SrPbHf2O6 (Imm2)

SrPbHf2O6 was derived from BaPbHf2O6 (Imm2; itself a constructed crystal) by replacing Ba by Sr.

Method
Our DFT code relaxed the cell in HSE06, with our DFT code's soft PAW datasets, plane waves to 420 eV, Gaussian smearing of 0.02 eV. A copy was also relaxed with r2SCAN (our DFT code) and the machine-learned potential SevenNet-0+D3(BJ).

Computing times, on virtual CPUs of a shared AMD EPYC server
Method | k-points | One run
HSE06 (our DFT code) | 6×6×6 | 2.9 min on 4 CPUs
HSE06 (VASP) | 3×3×3 | not given
r2SCAN (our DFT code) | 6×6×6 | 1.9 min on 1 CPU
r2SCAN+rVV10 (our DFT code) | 6×6×6 | 55 s on 1 CPU
RS-DDH+SOC (our DFT code) | 4×4×4 | 5.3 min on 6 CPUs
HSE06+BSE (VASP) | 5×5×5 | not given
SevenNet-0+D3(BJ) | n/a | under 1 s on 1 CPU
One run is the wall time to compute the 10-atom cell from scratch, at fixed geometry with those k-points, plus any analysis of its bands, orbitals and charges, which differs between methods. One run of RS-DDH+SOC (our DFT code) leaves out the run for its permittivity. Semilocal runs correct the energies, forces and stresses of HSE06 (VASP) for a coarse k-mesh, and a single run's time leaves them out. The time of a method with +BSE in its name includes its semilocal bands and screening, but not the run whose gap it borrows.

Spin-orbit coupling is left out of the properties listed below, though the crystal holds Pb.

Structure
The crystal is orthorhombic (Imm2). Its primitive cell in fractional coordinates:
a, b, c = 5.792, 5.792, 5.792 Å; α, β, γ = 119.79°, 90.64°, 119.47°
O 0.4113 0.4113 0
O 0.0548 0.5548 0.5
O 0.5317 0.489 0.5418
O 0.9472 0.9899 0.4582
O 0.5317 0.9899 0.0427
O 0.9472 0.489 0.9573
Sr 0.9841 0.9841 0
Hf 0.7412 0.4921 0.2491
Hf 0.243 0.4921 0.7509
Pb 0.516 0.016 0.5

Stability
At 0 K, PBEsol in our DFT code finds it unstable, with imaginary vibration at the zone centre (down to 53i cm⁻¹).

Properties
Band gap (eV): HSE06 gives 4.66, r2SCAN gives 3.98
Formation energy (eV/atom): HSE06 gives −3.008, r2SCAN gives −3.204, SevenNet-0+D3(BJ) gives −3.103
Volume per atom (Å³): HSE06 gives 13.81, r2SCAN gives 13.81, SevenNet-0+D3(BJ) gives 13.79
Bulk modulus (GPa): SevenNet-0+D3(BJ) gives 167
Harmonic-mean electron mass (m_e): r2SCAN gives 0.491
Harmonic-mean hole mass (m_e): r2SCAN gives 1.85

In HSE06 the gap is indirect; the valence edge is mainly O p and Pb s. Excitons were added by the Bethe-Salpeter equation (HSE06+BSE, in VASP), on PBEsol bands moved rigidly to the gap of HSE06. The equation's k-mesh and limited bands can put its refractive index 5% off, or 10% near the absorption edge. HSE06's gap is often 1 to 3 eV too narrow in a wide-gap crystal, and about 1 eV in a thin film, which puts the excitons too low by as much, and an index up to 15% too high. In HSE06+BSE, the mean refractive index at 589 nm is 2.42.